Relaxed structures: amorphous SiO2/HfO2 with an oxide layer of 75% Ag and 25% Li

Each slab has the added oxide between SiO2 below and HfO2 above. Learned potentials melted, quenched and relaxed it. DFT then relaxed only its middle, for up to 12 steps.

A slab (Ag6Hf24Li2O100Si24), relaxed in r2SCAN:
156
Lattice="10.5 0 0 0 10.5 0 0 0 28" pbc="T T F"
O 4.016 4.548 5.177
O 9.2 5.596 5.249
O 1.372 5.433 5.297
O 5.059 8.904 5.258
O 6.581 5.103 5.383
O 3.246 7.139 5.357
O 7.426 7.683 5.423
O 5.934 2.507 5.541
O 7.062 10.428 5.495
O 8.515 2.015 5.644
O 2.529 9.743 5.635
O 0.161 3.307 5.817
Si 5.436 4.038 5.849
Si 2.9 5.617 5.765
Si 7.759 6.128 5.832
O 0.315 0.647 5.947
Si 3.629 8.592 5.929
Si 6.535 8.962 5.924
Si 0.003 4.905 5.97
Si 7.073 1.446 6.075
Si 9.963 1.967 6.347
Si 1.467 10.311 6.72
O 2.956 5.472 7.39
O 7.894 6.068 7.443
O 0.84 8.974 7.439
O 5.168 4.098 7.464
O 10.377 5.223 7.569
O 3.792 8.636 7.565
O 6.391 8.9 7.563
O 7.075 1.338 7.693
O 2.117 0.875 7.794
O 5.305 6.587 7.923
O 9.82 1.981 7.967
Si 4.356 5.309 8.188
O 4.625 1.343 8.273
Si 5.158 8.145 8.306
Si 9.157 5.873 8.422
Si 10.472 8.769 8.815
Si 3.144 1.332 8.95
Si 6.092 1.387 8.936
O 9.69 7.366 8.857
O 9.416 10.024 8.895
Si 9.765 1.065 9.292
O 2.813 2.785 9.628
O 6.218 2.82 9.672
O 4.046 5.059 9.755
O 8.836 5.061 9.773
O 5.112 8.397 9.875
O 6.367 0.188 9.978
O 3.056 0.223 10.142
O 0.995 8.92 10.075
O 0.592 0.997 10.225
O 8.663 1.805 10.215
Si 3.313 3.926 10.691
Si 6.052 9.332 10.809
Si 1.572 10.284 10.769
O 7.382 8.46 11.146
Si 6.062 3.308 11.181
Si 8.377 5.011 11.314
O 6.762 4.758 11.369
O 4.526 3.249 11.619
Si 8.521 2.151 11.771
O 2.33 4.526 11.802
O 6.914 2.265 12.121
O 9.063 3.692 12.053
O 8.708 6.349 12.131
O 5.31 9.706 12.171
O 1.838 10.233 12.314
Li 3.67 0.237 12.373
Si 8.019 7.787 12.493
O 9.159 0.997 12.634
O 9.229 8.798 12.918
Ag 3.364 6.089 13.311
Ag 2.339 3.404 13.644
O 6.883 7.62 13.639
Si 8.997 10.233 13.649
O 4.332 0.553 14.17
Hf 5.59 9.343 14.159
Ag 6.025 2.111 14.328
O 4.155 7.996 14.337
Ag 1.602 9.436 14.297
O 7.519 10.209 14.349
Ag 8.632 3.916 14.726
O 10.043 0.031 14.816
Ag 6.49 5.85 15.006
O 2.525 2.418 15.539
O 3.964 5.747 15.668
O 7.839 1.995 15.764
Hf 3.573 0.678 16.049
O 5.985 4.039 16.15
O 5.149 9.672 16.239
O 2.558 9.367 16.34
Hf 8.754 0.195 16.439
Hf 3.923 7.621 16.393
O 9.776 3.738 16.638
Hf 3.889 3.953 16.573
O 8.964 8.732 16.697
O 1.894 4.463 16.848
O 4.732 1.975 17.073
Hf 0.898 2.575 17.151
Hf 6.693 2.459 17.299
O 10.115 1.083 17.423
O 5.551 7.475 17.484
O 7.061 0.465 17.707
O 2.249 1.007 17.737
O 2.562 7.236 17.837
O 8.043 6.088 17.962
Hf 5.89 9.359 18.234
Hf 9.199 7.722 18.314
Hf 9.223 4.58 18.363
Hf 2.091 9.599 18.374
O 3.878 4.401 18.48
Hf 1.995 5.479 18.541
O 0.081 6.145 18.483
Li 6.168 6.007 18.66
O 7.575 3.404 18.816
O 0.598 3.542 18.91
O 0.395 8.799 18.933
O 3.986 9.217 18.894
O 7.51 8.569 19.016
O 2.226 4.856 20.557
O 5.728 4.857 20.557
O 9.226 4.856 20.556
O 2.225 10.108 20.569
O 5.728 10.107 20.567
O 9.225 10.107 20.572
O 2.227 2.327 20.756
O 5.724 2.328 20.757
O 9.225 2.328 20.758
O 2.226 7.582 20.761
O 5.725 7.58 20.76
O 9.226 7.581 20.762
Hf 0.476 3.442 21.038
Hf 3.975 3.441 21.04
Hf 7.474 3.443 21.039
Hf 0.476 8.695 21.053
Hf 3.977 8.693 21.051
Hf 7.476 8.694 21.052
Hf 2.225 6.103 22.143
Hf 5.725 6.103 22.143
Hf 9.225 6.102 22.143
Hf 2.226 0.858 22.151
Hf 5.725 0.856 22.15
Hf 9.224 0.86 22.152
O 0.475 4.807 22.513
O 3.977 4.807 22.514
O 7.478 4.808 22.513
O 0.477 10.062 22.528
O 3.98 10.059 22.525
O 7.474 10.061 22.528
O 0.476 2.004 22.568
O 3.974 2.002 22.571
O 7.473 2.003 22.569
O 0.476 7.248 22.572
O 3.974 7.247 22.573
O 7.473 7.248 22.572

A slab (Ag6Hf24Li2O100Si24), relaxed in r2SCAN:
156
Lattice="10.5 0 0 0 10.5 0 0 0 28" pbc="T T F"
O 6.726 3.791 5.008
O 4.233 2.712 5.077
O 1.91 1.123 5.467
O 9.252 4.657 5.504
Si 5.255 3.833 5.693
O 4.84 5.424 5.671
O 0.233 6.815 5.821
O 0.331 9.541 5.843
Si 3.357 1.663 5.994
Si 7.985 3.82 6.035
O 4.16 0.255 6.221
O 8.543 8.26 6.296
O 8.288 2.269 6.354
Si 10.364 5.351 6.459
Si 10.164 8.204 6.456
Si 1.011 0.326 6.568
O 1.026 4.237 6.602
O 6.202 9.382 6.695
O 4.175 7.852 6.827
Si 4.406 6.244 7.037
Si 4.647 9.438 7.075
O 10.489 1.35 7.274
O 2.946 2.609 7.275
O 5.408 3.419 7.289
Si 7.622 9.087 7.349
O 7.623 4.59 7.426
O 3.037 5.492 7.428
Si 8.918 1.454 7.592
Si 2.288 4.052 7.603
O 8.337 10.475 7.686
O 1.908 10.267 7.793
O 9.9 5.67 7.991
O 10.433 8.205 8.07
O 5.475 5.844 8.246
Si 6.268 4.406 8.279
O 4.267 9.809 8.616
O 7.386 8.302 8.734
O 8.599 2.178 8.99
Si 10.288 6.881 8.997
Si 2.76 10.17 9.142
O 1.912 3.724 9.184
O 6.664 3.943 9.729
O 2.272 1.008 9.946
O 1.12 6.791 9.924
O 9.057 6.891 10.056
Si 7.646 2.714 10.19
O 2.636 8.917 10.161
Si 2.466 2.626 10.257
O 4.064 2.724 10.332
Si 7.757 7.853 10.269
O 6.53 1.535 10.456
O 6.447 7.28 10.99
Si 1.588 7.97 10.95
Si 5.179 1.966 11.259
O 0.411 9.048 11.286
O 8.339 8.995 11.331
O 8.597 3.117 11.357
Ag 5.249 9.072 11.389
Li 10.106 2.173 11.502
O 1.623 2.835 11.654
O 4.592 0.625 11.95
O 5.577 3.164 12.251
O 2.164 7.358 12.327
Si 9.636 8.988 12.328
Ag 2.262 0.085 12.426
Li 8.695 3.95 12.946
Ag 6.615 7.286 13.195
O 9.896 7.626 13.221
O 9.636 10.323 13.215
Si 1.253 3.129 13.291
O 10.237 2.558 13.387
O 1.137 4.743 13.512
Ag 5.984 0.135 13.624
Si 6.278 3.462 13.661
O 7.064 4.862 13.685
Hf 1.043 6.675 13.824
O 7.45 2.348 13.891
O 2.239 2.303 14.238
O 2.847 9.81 14.381
Hf 8.968 1.279 14.475
O 5.019 3.205 14.672
Ag 4.566 8.571 14.781
O 7.54 10.463 15.193
O 6.658 7.966 15.324
Hf 2.865 0.837 15.571
Ag 7.259 5.551 15.716
O 1.466 6.949 15.689
O 9.64 2.061 16.131
Si 7.458 9.128 16.122
Si 4.886 3.534 16.249
O 4.694 5.115 16.464
O 4.41 10.486 16.571
O 8.975 8.896 16.718
O 1.387 0.398 16.759
O 3.625 2.675 16.897
O 6.247 2.933 16.892
O 6.751 9.38 17.6
Hf 1.416 6.856 17.67
O 6.856 5.862 17.81
O 2.905 8.529 17.942
Hf 9.939 2.271 18.015
O 10.211 5.865 17.957
O 2.819 5.64 18.294
Hf 4.812 5.891 18.327
Hf 4.84 9.672 18.281
O 8.227 1.01 18.383
O 1.195 3.14 18.353
Hf 1.652 9.961 18.49
Hf 6.862 2.382 18.644
Hf 8.816 9.416 18.642
O 8.567 3.66 18.738
O 0.335 8.375 18.78
Hf 3.031 2.751 18.863
Hf 8.471 5.853 18.854
O 3.061 0.791 19.038
O 0 0.577 19.135
O 5.147 7.742 19.121
O 5.582 0.875 19.17
O 5.012 4.008 19.158
O 8.362 7.724 19.419
O 1.593 2.51 20.772
O 6.843 2.513 20.771
O 1.591 6 20.773
O 6.842 6.003 20.773
O 1.589 9.501 20.77
O 6.839 9.506 20.768
O 4.316 2.503 20.972
O 9.564 2.504 20.966
O 4.313 6 20.973
O 9.563 6.003 20.969
O 4.311 9.499 20.966
O 9.562 9.504 20.96
Hf 0.177 0.754 21.252
Hf 5.425 0.75 21.254
Hf 0.18 4.253 21.256
Hf 5.43 4.253 21.26
Hf 0.176 7.753 21.253
Hf 5.425 7.75 21.256
Hf 2.841 2.5 22.359
Hf 8.091 2.502 22.356
Hf 2.84 5.998 22.361
Hf 8.091 6.003 22.359
Hf 2.838 9.497 22.357
Hf 8.09 9.503 22.352
O 1.543 0.754 22.726
O 6.794 0.756 22.725
O 1.546 4.253 22.734
O 6.797 4.256 22.735
O 1.543 7.75 22.729
O 6.795 7.757 22.727
O 3.983 0.745 22.779
O 9.236 0.75 22.777
O 3.989 4.248 22.785
O 9.239 4.251 22.779
O 3.984 7.75 22.784
O 9.236 7.756 22.778

A slab (Ag6Hf24Li2O100Si24), relaxed in r2SCAN:
156
Lattice="10.5 0 0 0 10.5 0 0 0 29" pbc="T T F"
O 2.177 1.953 5.355
O 4.917 3.121 5.617
O 10.025 1.533 5.773
O 7.594 2.522 5.869
O 1.139 9.95 5.875
O 7.888 10.375 6.002
Si 1.027 1.058 6.133
Si 3.613 2.255 6.128
O 4.228 0.771 6.302
Si 8.544 1.323 6.418
O 7.317 7.693 6.399
Si 6.32 3.353 6.454
O 6.665 4.953 6.461
O 0.892 7.412 6.613
O 9.104 5.886 6.734
O 3.289 8.769 6.753
Si 1.653 8.799 6.922
O 0.946 4.78 6.956
Si 7.544 6.204 7.041
Si 7.343 9.203 7.002
Si 0.102 6.146 7.263
Si 4.272 9.977 7.271
O 3.107 3.1 7.428
O 5.803 9.532 7.394
O 1.308 1.248 7.738
O 6.145 2.661 7.932
Si 2.081 4.221 7.963
O 8.712 1.345 8.062
O 3.034 5.487 8.319
O 8.376 9.32 8.282
O 1.35 9.315 8.463
O 7.179 6.339 8.62
O 3.615 0.023 8.656
Si 2.012 0.276 8.85
O 10.498 6.438 8.843
Si 8.544 0.18 9.186
O 1.15 3.96 9.29
O 5.102 4.441 9.383
Si 5.75 2.983 9.473
Si 3.967 5.515 9.661
Si 0.081 5.083 9.849
O 4.821 6.875 9.833
O 7.046 0.353 9.866
O 9.097 4.51 9.902
O 4.603 2.029 10.045
Si 6.453 6.832 9.991
O 9.72 0.096 10.244
O 2.22 0.747 10.409
Ag 9.89 8.279 10.417
O 6.993 3.143 10.494
O 6.762 8.335 10.477
Si 3.817 0.937 10.925
Si 6.343 9.85 10.936
Si 7.905 4.383 11.018
O 3.176 5.19 11.034
O 4.727 10.09 11.006
O 7.033 5.771 11.072
O 0.635 5.545 11.293
Li 10.231 0.791 11.931
Si 1.925 4.842 12.03
O 1.682 3.239 12.207
O 3.706 1.562 12.424
O 8.588 4.092 12.424
O 6.924 10.121 12.395
O 9.264 8.173 12.629
Si 2.437 2.196 13.24
O 2.189 5.492 13.462
Li 2.884 7.255 13.525
O 9.448 0.493 13.68
O 1.497 0.982 13.675
Si 10.264 7.634 13.804
O 1.292 8.25 13.765
Hf 8.002 9.362 13.83
O 6.558 5.033 13.982
Ag 4.981 3.666 14.125
O 10.033 6.071 14.109
Hf 8.525 4.663 14.334
O 2.957 3.064 14.502
O 6.651 8.091 14.494
O 8.739 2.824 15.049
O 9.743 8.654 15.03
Hf 1.033 10.003 14.972
Si 8.98 1.237 15.07
O 3.879 6.693 15.082
O 3.31 9.725 15.241
Ag 5.327 0.084 15.341
O 7.587 0.363 15.323
Hf 5.941 6.47 15.3
Hf 2.276 4.93 15.502
O 7.981 5.908 15.931
O 10.213 0.799 16.09
O 0.656 4.156 16.263
Hf 3.355 8.175 16.502
Ag 10.114 6.926 16.68
O 3.486 4.107 16.791
O 6.08 4.914 16.831
O 1.943 6.671 16.833
O 1.439 9.54 16.897
O 5.306 7.61 17.019
Ag 3.409 1.346 17.172
Si 7.567 5.437 17.575
Ag 6.985 0.764 17.744
O 8.597 4.244 17.901
Hf 10.425 3.493 18.035
O 8.329 6.826 18.108
O 8.794 9.767 18.137
Hf 0.083 0.1 18.193
Hf 4.766 4.128 18.193
O 1.433 1.864 18.385
O 5.286 2.183 18.363
O 9.258 1.804 18.481
O 3.361 8.258 18.613
Hf 1.672 7.026 18.917
O 6.473 5.532 19.043
O 0.504 5.314 19.052
O 3.687 5.707 19.148
Hf 5.227 7.422 19.056
O 0.285 8.409 19.153
Hf 8.646 8.241 19.376
O 6.706 8.548 19.543
O 3.587 3.268 19.954
O 7.036 3.196 20.132
O 0.039 3.132 20.186
O 0.131 0.485 20.283
O 7.04 0.727 20.38
O 3.546 0.765 20.37
Hf 1.879 2.102 20.487
Hf 5.322 2.068 20.532
Hf 8.702 2.126 20.498
O 1.778 6.574 20.933
O 5.28 6.573 20.928
O 8.792 6.57 20.932
Hf 0.05 5.036 21.132
Hf 3.55 5.04 21.13
Hf 7.054 5.037 21.13
O 8.798 4.047 21.637
O 1.798 4.051 21.629
O 5.3 4.053 21.627
O 1.783 9.144 21.61
O 5.288 9.146 21.598
O 8.783 9.14 21.613
Hf 3.53 10.245 22.147
Hf 0.028 10.243 22.157
Hf 7.031 10.245 22.159
O 1.788 1.081 22.312
O 5.287 1.081 22.314
O 8.789 1.077 22.33
Hf 1.785 7.476 22.739
Hf 5.286 7.481 22.733
Hf 8.789 7.473 22.74
O 0.04 6.222 22.877
O 3.539 6.226 22.871
O 7.039 6.228 22.868
O 0.035 8.663 23.459
O 3.541 8.667 23.45
O 7.029 8.666 23.459

A slab (Ag6Hf24Li2O100Si24), relaxed in r2SCAN:
156
Lattice="10.5 0 0 0 10.5 0 0 0 28" pbc="T T F"
O 7.251 0.693 5.208
O 0.292 7.362 5.238
O 4.544 0.043 5.291
O 9.718 9.804 5.323
O 3.735 7.748 5.433
O 1.915 9.595 5.363
O 5.562 2.706 5.681
O 0.119 4.393 5.656
Si 5.759 1.071 5.845
Si 0.486 8.895 5.808
Si 3.477 9.357 5.813
Si 8.717 0.44 5.939
O 9.642 1.796 5.938
O 4.323 5.068 5.938
Si 0.344 5.976 6.135
Si 3.5 6.407 6.395
Si 5.507 4.121 6.553
O 1.92 6.02 6.612
Si 10.071 3.192 6.65
O 6.832 5.11 6.685
O 9.479 6.137 7.064
O 5.866 0.78 7.441
O 8.721 3.647 7.415
O 0.529 8.757 7.442
O 3.595 9.379 7.442
O 8.28 10.356 7.411
Si 8.234 5.179 7.552
O 4.152 6.838 7.822
O 6.113 8.684 7.827
O 0.654 3.058 7.866
O 5.189 3.599 8.061
Si 6.819 10.139 8.094
Si 4.563 8.34 8.246
O 0.574 0.648 8.438
Si 0.458 9.596 8.814
Si 0.593 2.085 9.143
O 7.875 5.59 9.059
Si 4.88 3.769 9.625
O 1.746 9.215 9.7
O 9.662 9.348 9.666
O 7.146 10.094 9.708
O 4.252 8.376 9.828
O 1.934 1.987 10.027
O 3.32 4.117 10.016
O 5.191 2.249 10.167
O 9.989 2.691 10.188
O 5.591 4.99 10.391
Si 8.348 6.077 10.534
O 8.11 7.666 10.582
Si 8.316 9.283 10.562
Si 3.045 9.097 10.658
O 9.808 5.355 10.759
O 3.705 0.06 10.909
Si 2.471 3.149 10.986
Si 4.574 1.313 11.319
Si 10.139 3.852 11.367
O 1.282 3.97 11.675
O 7.546 5.556 11.838
Si 5.976 5.223 11.978
O 2.527 8.377 11.99
O 8.651 9.868 12.015
O 3.448 2.356 12.053
Ag 2.817 6.039 12.129
Ag 0.271 9.088 12.238
O 5.689 0.962 12.428
O 9.378 3.46 12.701
O 5.696 3.857 12.718
O 5.201 6.49 12.675
Ag 8.226 1.66 13.339
O 5.357 8.965 13.437
Si 5.543 0.016 13.827
Ag 9.614 5.263 13.914
Hf 4.566 2.837 14.004
O 3.391 4.676 13.998
Si 5.218 7.444 14.048
Ag 1.627 7.564 14.033
Ag 8.608 8.992 14.227
O 4.157 0.728 14.345
O 6.898 0.258 14.663
O 10.225 7.09 14.791
O 6.51 7.045 14.935
O 3.799 7.419 14.871
Li 2.778 10.129 15.117
O 6.035 2.679 15.177
Si 3.148 4.612 15.582
O 3.17 2.977 15.672
O 1.917 5.349 16.398
O 4.428 5.202 16.463
O 2.06 0.418 16.64
Hf 6.871 1.472 16.627
O 1.66 8.16 16.631
O 8.627 8.335 16.558
O 8.638 0.494 16.688
O 8.73 5.757 16.738
O 5.109 0.2 16.812
Hf 10.301 7.193 16.82
Hf 7.086 7.07 16.905
Hf 3.377 7.165 17.029
O 5.216 7.855 17.074
Hf 3.627 1.595 17.198
Li 9.862 1.77 17.409
O 7.997 2.976 17.362
O 5.424 2.633 17.721
O 0.026 3.387 18.027
Hf 8.78 4.448 18.234
Hf 1.596 9.754 18.233
Hf 8.701 9.778 18.242
O 3.115 3.281 18.333
Hf 4.956 4.402 18.314
O 10.388 8.571 18.341
Hf 1.555 4.502 18.36
Hf 5.281 9.469 18.391
O 6.753 5.529 18.485
O 7.077 8.417 18.517
O 3.339 8.599 18.483
O 6.89 0.483 18.714
O 0.011 5.916 18.65
O 3.347 5.867 18.728
O 10.418 0.54 18.784
O 3.368 0.571 18.864
O 1.632 4.655 20.41
O 5.132 4.653 20.408
O 8.629 4.656 20.411
O 1.633 9.906 20.407
O 5.13 9.902 20.408
O 8.629 9.905 20.405
O 1.632 1.932 20.602
O 5.131 1.929 20.603
O 8.63 1.931 20.602
O 1.63 7.18 20.601
O 5.131 7.178 20.602
O 8.63 7.18 20.602
Hf 3.38 0.815 20.894
Hf 6.88 0.815 20.893
Hf 10.381 0.818 20.889
Hf 3.379 6.064 20.891
Hf 6.88 6.064 20.893
Hf 10.38 6.066 20.894
Hf 1.632 3.401 21.993
Hf 5.132 3.399 21.991
Hf 8.631 3.4 21.993
Hf 5.131 8.648 21.992
Hf 1.632 8.651 21.989
Hf 8.631 8.651 21.989
O 3.381 2.251 22.42
O 6.881 2.25 22.419
O 10.381 2.252 22.417
O 3.382 4.691 22.364
O 6.878 4.691 22.366
O 10.381 4.694 22.366
O 3.38 7.5 22.416
O 6.881 7.5 22.418
O 10.381 7.503 22.417
O 3.38 9.941 22.365
O 6.881 9.941 22.364
O 10.38 9.944 22.359

A slab (Ag6Hf24Li2O100Si24), relaxed in r2SCAN:
156
Lattice="10.5 0 0 0 10.5 0 0 0 28" pbc="T T F"
O 6.674 5.241 5.131
O 9.338 4.465 5.271
O 5.724 2.921 5.375
O 8.583 6.984 5.36
O 5.652 0.36 5.504
O 0.932 2.723 5.647
O 3.814 4.537 5.586
O 0.122 8.522 5.602
O 7.84 9.416 5.599
O 1.144 0.239 5.845
Si 5.435 4.437 5.829
Si 8.158 5.497 5.76
O 5.369 8.294 5.751
O 3.397 1.702 5.938
O 3.029 6.829 5.967
Si 9.041 8.372 6.016
Si 5.002 1.686 6.121
Si 0.051 3.935 6.225
Si 6.322 9.556 6.165
Si 1.845 1.586 6.348
O 1.177 5.092 6.447
Si 1.333 9.261 6.449
Si 2.759 5.348 6.548
O 2.973 9.179 6.492
Si 4.019 7.942 6.583
O 5.596 4.886 7.392
O 8.157 5.403 7.388
O 9.838 3.473 7.62
O 8.956 8.503 7.638
O 5.412 1.902 7.666
O 6.14 9.698 7.782
O 1.737 1.59 7.967
O 4.577 7.365 8.019
O 0.969 8.95 8.006
O 3.217 5.222 8.131
Si 8.679 4.283 8.438
Si 4.744 5.787 8.445
O 9.903 0.354 8.7
Si 9.995 9.21 8.651
O 7.448 3.324 8.896
Si 6.268 2.212 9.043
Si 0.738 1.169 9.242
Si 6.526 9.789 9.382
O 6.996 0.831 9.519
O 9.158 5.16 9.675
O 5.182 5.689 9.942
O 7.655 8.76 9.923
Ag 3.628 1.169 10.037
O 10.134 8.526 10.094
O 1.678 0.28 10.163
O 5.199 2.628 10.161
O 0.236 2.405 10.251
O 5.279 9.531 10.441
Si 8.826 8.369 11.037
Si 8.606 5.285 11.192
Ag 3.555 3.583 11.261
O 7.051 4.99 11.528
Si 5.703 5.883 11.46
O 8.876 6.823 11.58
Si 0.169 3.11 11.691
Ag 2.421 9.682 11.734
O 6.107 7.404 11.758
O 9.367 4.034 11.875
Si 5.351 8.836 11.971
O 1.524 4.048 12.074
O 8.838 9.39 12.242
O 4.507 5.425 12.43
O 3.907 8.584 12.634
Ag 4.475 1.239 12.708
O 6.254 9.653 13.026
O 0.314 2.402 13.224
Si 1.188 3.784 13.732
Ag 3.14 6.645 13.72
Ag 5.116 3.998 13.805
O 0.116 4.907 14.126
Hf 7.979 9.215 14.077
O 9.325 7.766 14.339
O 4.374 0.487 14.765
O 2.356 3.682 14.79
Li 9.885 1.678 14.942
Li 4.819 9.164 14.981
O 8.408 0.34 15.145
O 5.897 2.759 15.157
Hf 0.001 6.54 15.178
O 1.769 7.469 15.219
O 6.867 8.264 15.524
Si 4.917 1.633 15.7
O 0.576 2.398 16.51
O 3.712 2.274 16.699
O 9.26 6.142 16.747
O 3.965 8.555 16.709
O 1.193 5.462 16.808
Hf 2.131 3.646 16.903
O 3.809 5.402 16.892
O 5.793 1.009 17.019
Hf 2.648 7.083 17.021
O 9.09 9.04 17.005
Hf 7.77 0.247 17.059
O 8.275 2.37 17.172
O 6.938 5.106 17.187
Hf 7.634 7.43 17.198
Si 7.56 3.72 17.797
O 6.731 9.319 18.002
O 0.973 7.532 18.225
Hf 10.259 2.061 18.331
O 0.817 0.359 18.389
Hf 5.096 5.306 18.404
Hf 10.334 5.682 18.431
O 6.032 7.064 18.423
Hf 4.857 8.849 18.449
Hf 4.648 1.953 18.511
Hf 10.315 9.181 18.547
O 6.182 3.35 18.625
O 0.857 3.769 18.638
O 8.813 0.399 18.867
O 3.578 3.676 18.884
O 8.788 4.059 18.856
O 3.595 7.176 18.942
O 3.893 0.165 18.965
O 8.927 7.261 18.991
O 4.805 1.997 20.588
O 10.056 2.005 20.592
O 4.799 5.5 20.583
O 10.05 5.514 20.589
O 4.806 8.995 20.591
O 10.058 9.02 20.6
O 2.275 2.003 20.784
O 7.525 2.004 20.788
O 2.27 5.503 20.776
O 7.522 5.51 20.782
O 2.276 9.006 20.787
O 7.528 9.008 20.795
Hf 3.391 0.254 21.071
Hf 8.644 0.258 21.083
Hf 3.386 3.754 21.065
Hf 8.635 3.759 21.069
Hf 3.39 7.253 21.066
Hf 8.64 7.258 21.079
Hf 0.802 2.007 22.177
Hf 6.051 2.002 22.176
Hf 0.802 5.507 22.172
Hf 6.048 5.503 22.171
Hf 0.808 9.008 22.182
Hf 6.053 9.001 22.179
O 4.756 0.25 22.549
O 4.75 3.753 22.541
O 10.001 3.766 22.543
O 4.755 7.246 22.544
O 1.951 0.259 22.6
O 7.197 0.255 22.605
O 10.007 0.266 22.563
O 1.945 3.758 22.594
O 7.193 3.755 22.594
O 1.952 7.253 22.593
O 7.197 7.251 22.603
O 10.009 7.262 22.552

A slab (Ag6Hf24Li2O100Si24), relaxed in r2SCAN:
156
Lattice="10.5 0 0 0 10.5 0 0 0 28" pbc="T T F"
O 4.896 7.964 5.249
O 9.456 5.36 5.254
O 6.75 5.894 5.275
O 4.37 0.25 5.55
O 1.628 4.806 5.636
O 0.571 7.324 5.55
O 4.18 5.397 5.708
O 2.514 9.02 5.651
Si 5.356 6.507 5.869
O 6.089 2.103 6.017
O 3.513 2.834 5.995
Si 0.357 5.767 5.989
Si 4.083 9.208 5.974
O 0.042 10.028 6.004
Si 8.049 5.33 6.08
Si 1.043 8.726 6.21
Si 3.06 4.377 6.309
Si 4.574 1.642 6.368
O 7.927 3.803 6.589
O 8.487 1.21 6.786
Si 7.349 2.369 6.997
Si 9.803 0.37 7.208
O 8.207 6.273 7.401
O 5.62 6.753 7.451
O 0.142 5.611 7.61
O 4.476 9.098 7.555
O 1.114 8.47 7.803
O 0.369 1.413 7.913
O 2.906 4.525 7.932
O 4.504 1.344 7.973
O 9.441 9.755 8.337
Si 4.758 7.742 8.389
O 6.78 2.412 8.533
Si 9.351 6.058 8.515
O 3.315 7.041 8.555
Si 0.017 8.71 8.961
Si 5.709 1.283 9.086
Si 2.927 5.53 9.18
O 6.444 10.412 9.291
O 9.748 7.381 9.426
Si 0.858 1.156 9.456
O 9.376 4.838 9.611
O 2.436 1.388 9.653
O 1.536 5.093 9.944
O 5.444 7.686 9.857
O 0.625 10.04 9.924
O 0.23 2.531 10.191
Si 0.215 4.174 10.342
O 4.167 5.342 10.259
O 4.901 1.711 10.493
Si 3.444 1.014 10.855
Si 4.825 6.671 10.998
Ag 7.15 9.508 10.96
O 3.461 9.914 11.049
O 3.649 7.404 11.765
O 0.062 4.458 11.929
Ag 5.454 3.683 12.005
O 5.974 6.17 12.003
O 1.366 8.45 12.127
O 2.917 1.717 12.198
Si 2.935 8.806 12.167
Ag 9.924 6.949 12.312
Ag 8.128 1.241 12.382
O 7.775 8.165 12.365
Si 6.987 6.97 13.107
Ag 10.451 9.581 13.074
Si 10.409 3.831 13.443
O 8.094 5.831 13.434
O 3.499 9.324 13.572
Si 2.762 2.378 13.657
O 8.983 3.058 13.653
O 3.838 3.605 13.702
O 1.232 2.931 13.796
O 8.995 0.019 14.098
O 6.199 7.37 14.448
O 10.312 5.026 14.536
O 6.401 0.017 14.634
Ag 0.791 7.45 14.675
O 3.108 1.347 14.841
O 6.029 4.441 14.751
Si 4.393 4.511 15.041
Hf 8.067 4.511 14.964
O 3.31 5.734 15.04
Hf 4.503 10.167 15.044
Si 7.898 10.184 15.207
Li 1.492 4.836 15.409
O 7.948 8.797 16.056
O 4.084 3.562 16.35
O 1.787 8.558 16.336
O 4.68 8.617 16.319
O 8.336 0.636 16.499
O 7.959 5.892 16.487
Hf 6.458 7.313 16.477
O 8.811 3.457 16.654
O 1.176 0.659 16.781
O 4.51 0.656 16.809
O 1.304 6.027 16.84
Hf 9.982 1.79 16.944
O 1.063 3.186 16.927
O 4.95 6.013 16.872
Hf 3.086 7.063 16.885
Hf 2.872 1.919 17.119
Li 10.114 6.976 17.433
Hf 1.388 9.566 18.077
O 6.461 3.408 18.163
O 6.531 8.534 18.15
O 9.985 8.819 18.177
Hf 8.159 9.812 18.214
Hf 4.824 4.46 18.26
Hf 8.01 4.644 18.258
Hf 1.375 4.661 18.297
Hf 4.827 9.782 18.293
O 3.139 8.493 18.447
O 3.056 3.292 18.585
O 2.924 0.56 18.711
O 9.739 1.013 18.687
O 9.964 5.467 18.695
O 3.038 5.854 18.668
O 6.502 0.459 18.773
O 6.533 5.892 18.772
O 1.229 4.665 20.37
O 4.736 4.666 20.372
O 8.23 4.662 20.374
O 1.229 9.915 20.37
O 4.739 9.915 20.371
O 8.23 9.913 20.374
O 1.228 1.939 20.563
O 4.731 1.94 20.565
O 8.228 1.938 20.57
O 1.231 7.19 20.562
O 4.733 7.19 20.566
O 8.231 7.189 20.568
Hf 2.981 0.826 20.854
Hf 6.48 0.823 20.859
Hf 9.979 0.824 20.857
Hf 2.982 6.076 20.854
Hf 6.482 6.073 20.858
Hf 9.98 6.074 20.856
Hf 1.23 3.41 21.952
Hf 4.731 3.409 21.954
Hf 8.23 3.409 21.957
Hf 1.232 8.66 21.953
Hf 4.734 8.66 21.955
Hf 8.233 8.659 21.957
O 2.98 4.702 22.324
O 6.48 4.7 22.331
O 9.979 4.702 22.328
O 6.481 9.95 22.333
O 2.982 9.952 22.323
O 9.981 9.952 22.329
O 2.979 2.262 22.378
O 6.478 2.259 22.384
O 9.981 2.261 22.381
O 2.982 7.512 22.379
O 6.482 7.509 22.384
O 9.984 7.511 22.38
